Crystal record: Ti2HgC2 (P4mm)

Ti2HgC2 was built from Ti2HgN2 (P4mm; itself a randomly generated crystal) by replacing N by C.

How was it computed?
PBE: plane-wave DFT (VASP), gave the structure
MACE-MPA-0: machine-learned potential, relaxed for itself
r2SCAN: meta-GGA DFT (our DFT code), relaxed for itself
LDA: plane-wave DFT (our DFT code), relaxed for itself

Computing times, on virtual CPUs of a shared Intel Xeon (Granite Rapids) server
Method | k-points | One run
PBE (VASP) | 10×10×7 | not given
LDA (our DFT code) | 10×10×7 | 35 s on 1 CPU
r2SCAN (our DFT code) | 10×10×7 | 83 s on 1 CPU
MACE-MPA-0 | n/a | under 1 s on 1 CPU
One run is the wall time to compute the 5-atom cell from scratch, at fixed geometry with those k-points, plus any analysis of its bands, orbitals and charges, which differs between methods.

The density of states is a broadened average over interpolated bands, and can be 20% or more from the value at the Fermi level itself. The formation energy's elemental references include diamond-cubic C.

Where are the atoms?
Tetragonal, P4mm (No. 99), with a = 4.010 Å, c = 5.366 Å
C 1a (0, 0, 0.960), 1b (1/2, 1/2, 0.737)
Ti 2c (0, 1/2, 0.873)
Hg 1b (1/2, 1/2, 0.319)

What does the calculation predict?
Formation energy (eV/atom): PBE gives −0.005, MACE-MPA-0 gives 0.067, r2SCAN gives −0.089, LDA gives 0.042
Volume per atom (Å³): PBE gives 17.26, MACE-MPA-0 gives 16.65, r2SCAN gives 16.94, LDA gives 15.81
Density of states at E_F (states/eV per atom): PBE gives 0.29, r2SCAN gives 0.26, LDA gives 0.33
Highest phonon at Γ (cm⁻¹): MACE-MPA-0 gives 565

It has no band gap in PBE, and the states at the Fermi level are mainly Ti d.

What is known of its stability?
At 0 K, PBE in our DFT code finds no imaginary vibration at the zone centre, though MACE-MPA-0 finds it unstable, with imaginary vibration at the zone centre (down to 34i cm⁻¹).